Relaxed structures: I4/mmm Sm2O2Te(103) on F-43m InP(110)

2 cells of Sm2O2Te(103) on 3 of InP(110), with [010] along [1-10]; the film is strained by +4.3% and +1.3% in the plane and −2.5% along its normal. The learned potential PET-MAD placed the film on the substrate, for up to three pairs of terminations. DFT then relaxed up to 6 Å on each side of the interface, with the rest of the substrate held and the rest of the film rigid, and the same atoms of each slab alone.

The interface (33 In, 28 O, 33 P, 28 Sm and 14 Te atoms), relaxed in r2SCAN+rVV10:
136
Lattice="4.162 0 0 0 17.658 0 0 0 56" pbc="T T F"
P 2.079 4.235 7.588
P 2.079 10.121 7.588
P 2.079 16.007 7.588
In 4.16 5.468 8.249
In 4.16 11.354 8.249
In 4.16 17.24 8.249
In 2.084 2.93 9.808
In 2.084 8.816 9.808
In 2.084 14.702 9.808
P 0.002 1.466 9.908
P 0.002 7.352 9.908
P 0.002 13.238 9.908
P 2.082 4.383 11.942
P 2.082 10.269 11.942
P 2.082 16.155 11.942
In 0.002 5.865 12.002
In 0.002 11.752 12.002
In 0.002 17.637 12.002
P 0 1.472 14.048
In 2.081 2.943 14.048
P 0 7.357 14.048
In 2.081 8.829 14.048
P 0 13.243 14.048
In 2.081 14.715 14.048
In 0 0 16.129
P 2.081 4.415 16.129
In 0 5.886 16.129
P 2.081 10.3 16.129
In 0 11.772 16.129
P 2.081 16.186 16.129
P 0 1.472 18.21
In 2.081 2.943 18.21
P 0 7.357 18.21
In 2.081 8.829 18.21
P 0 13.243 18.21
In 2.081 14.715 18.21
In 0 0 20.291
P 2.081 4.415 20.291
In 0 5.886 20.291
P 2.081 10.3 20.291
In 0 11.772 20.291
P 2.081 16.186 20.291
P 0 1.472 22.372
In 2.081 2.943 22.372
P 0 7.357 22.372
In 2.081 8.829 22.372
P 0 13.243 22.372
In 2.081 14.715 22.372
P 2.082 4.493 24.435
In 0.018 11.678 24.418
P 2.049 16.235 24.36
In 4.125 17.642 24.393
In 4.158 5.994 24.565
P 2.09 10.189 24.55
P 0.095 13.357 26.327
P 4.119 1.426 26.445
In 2.005 2.87 26.373
In 2.197 14.76 26.385
P 4.082 7.334 26.844
In 2.025 8.918 26.846
In 0.434 17.381 28.262
In 3.861 5.337 28.523
In 4.065 12.173 28.511
P 1.778 3.884 28.646
P 2.489 16 28.56
P 1.931 10.675 28.727
O 0.666 0.208 30.476
O 3.142 8.656 30.891
Te 0.327 13.793 31.054
Sm 0.793 2.372 31.207
Sm 2.776 17.011 31.228
Sm 3.038 10.817 31.439
Te 3.346 5.312 31.453
Sm 1.06 8.021 31.467
O 2.85 1.547 31.893
O 0.961 10.148 32.214
O 0.852 2.78 33.444
O 2.973 11.559 33.621
Te 0.887 16.669 33.982
Sm 0.902 4.965 34.113
Sm 2.968 13.745 34.052
Sm 2.922 2.035 34.195
Te 2.803 7.862 34.268
Sm 0.91 10.84 34.386
O 2.962 4.198 34.869
O 0.883 13.086 34.872
O 0.873 5.56 36.286
O 2.954 14.389 36.286
Sm 0.873 7.634 36.858
Sm 2.954 16.463 36.858
Te 0.877 1.88 36.993
Te 2.958 10.709 36.993
Sm 2.955 4.947 37.123
Sm 0.874 13.776 37.123
O 2.953 7.021 37.696
O 0.872 15.85 37.696
O 0.873 8.335 39.116
O 2.954 17.165 39.116
Sm 2.954 1.581 39.688
Sm 0.873 10.41 39.688
Te 0.877 4.656 39.823
Te 2.958 13.485 39.823
Sm 2.955 7.723 39.953
Sm 0.874 16.552 39.953
O 0.872 0.967 40.526
O 2.953 9.796 40.526
O 2.954 2.282 41.947
O 0.873 11.111 41.947
Sm 2.954 4.356 42.519
Sm 0.873 13.185 42.519
Te 0.877 7.432 42.654
Te 2.958 16.261 42.654
Sm 0.874 1.669 42.783
Sm 2.955 10.499 42.783
O 0.872 3.743 43.357
O 2.953 12.572 43.357
O 2.954 5.069 44.652
O 0.873 13.898 44.652
Sm 2.953 7.181 45.194
Sm 0.872 16.01 45.194
Te 2.961 1.487 45.434
Te 0.88 10.316 45.434
Sm 0.873 4.38 45.484
Sm 2.954 13.209 45.484
O 0.872 6.555 45.909
O 2.953 15.384 45.909
O 2.953 7.82 47.365
O 0.872 16.649 47.365
Sm 0.866 1.023 48.024
Sm 0.873 7.05 48.008
Sm 2.947 9.852 48.024
Sm 2.954 15.879 48.008
Te 2.953 4.401 48.175
Te 0.872 13.23 48.175
O 2.955 0.332 48.675
O 0.874 9.161 48.675

The strained slab of I4/mmm Sm2O2Te(103) alone (28 O, 28 Sm and 14 Te atoms), relaxed in r2SCAN+rVV10:
70
Lattice="4.162 0 0 0 17.658 0 0 0 32" pbc="T T F"
O 0.83 0.05 6.91
O 2.909 8.879 6.91
Te 2.91 4.954 7.49
Te 0.826 13.784 7.49
Sm 0.832 2.22 7.605
Sm 0.825 8.114 7.591
Sm 2.91 11.049 7.605
Sm 2.91 16.943 7.591
O 2.91 1.409 8.283
O 0.827 10.238 8.282
O 0.827 2.695 9.775
O 2.906 11.524 9.775
Sm 2.905 13.75 10.25
Sm 0.825 4.921 10.25
Te 2.935 7.827 10.325
Te 0.852 16.656 10.325
Sm 2.908 1.998 10.546
Sm 0.825 10.828 10.546
O 2.904 4.192 11.092
O 0.822 13.021 11.092
O 0.821 5.537 12.478
O 2.902 14.366 12.478
Sm 0.821 7.611 13.05
Sm 2.902 16.44 13.05
Te 0.824 1.858 13.185
Te 2.905 10.687 13.185
Sm 2.903 4.924 13.315
Sm 0.822 13.754 13.315
O 2.901 6.998 13.888
O 0.82 15.827 13.888
O 0.821 8.313 15.308
O 2.902 17.142 15.308
Sm 2.902 1.558 15.88
Sm 0.821 10.387 15.88
Te 0.824 4.633 16.015
Te 2.905 13.462 16.015
Sm 2.903 7.7 16.145
Sm 0.822 16.529 16.145
O 0.82 0.945 16.718
O 2.901 9.774 16.718
O 2.902 2.259 18.139
O 0.821 11.088 18.139
Sm 2.902 4.334 18.711
Sm 0.821 13.163 18.711
Te 0.824 7.409 18.846
Te 2.905 16.238 18.846
Sm 0.822 1.647 18.976
Sm 2.903 10.476 18.976
O 0.82 3.72 19.549
O 2.901 12.549 19.549
O 2.902 5.046 20.844
O 0.821 13.876 20.844
Sm 2.901 7.158 21.386
Sm 0.82 15.987 21.386
Te 2.909 1.464 21.626
Te 0.828 10.293 21.626
Sm 0.821 4.357 21.676
Sm 2.902 13.186 21.676
O 0.82 6.533 22.101
O 2.901 15.362 22.101
O 2.901 7.797 23.557
O 0.82 16.626 23.557
Sm 0.814 1 24.216
Sm 0.821 7.027 24.201
Sm 2.895 9.829 24.216
Sm 2.902 15.856 24.201
Te 2.901 4.378 24.367
Te 0.819 13.207 24.367
O 2.903 0.309 24.867
O 0.822 9.138 24.867
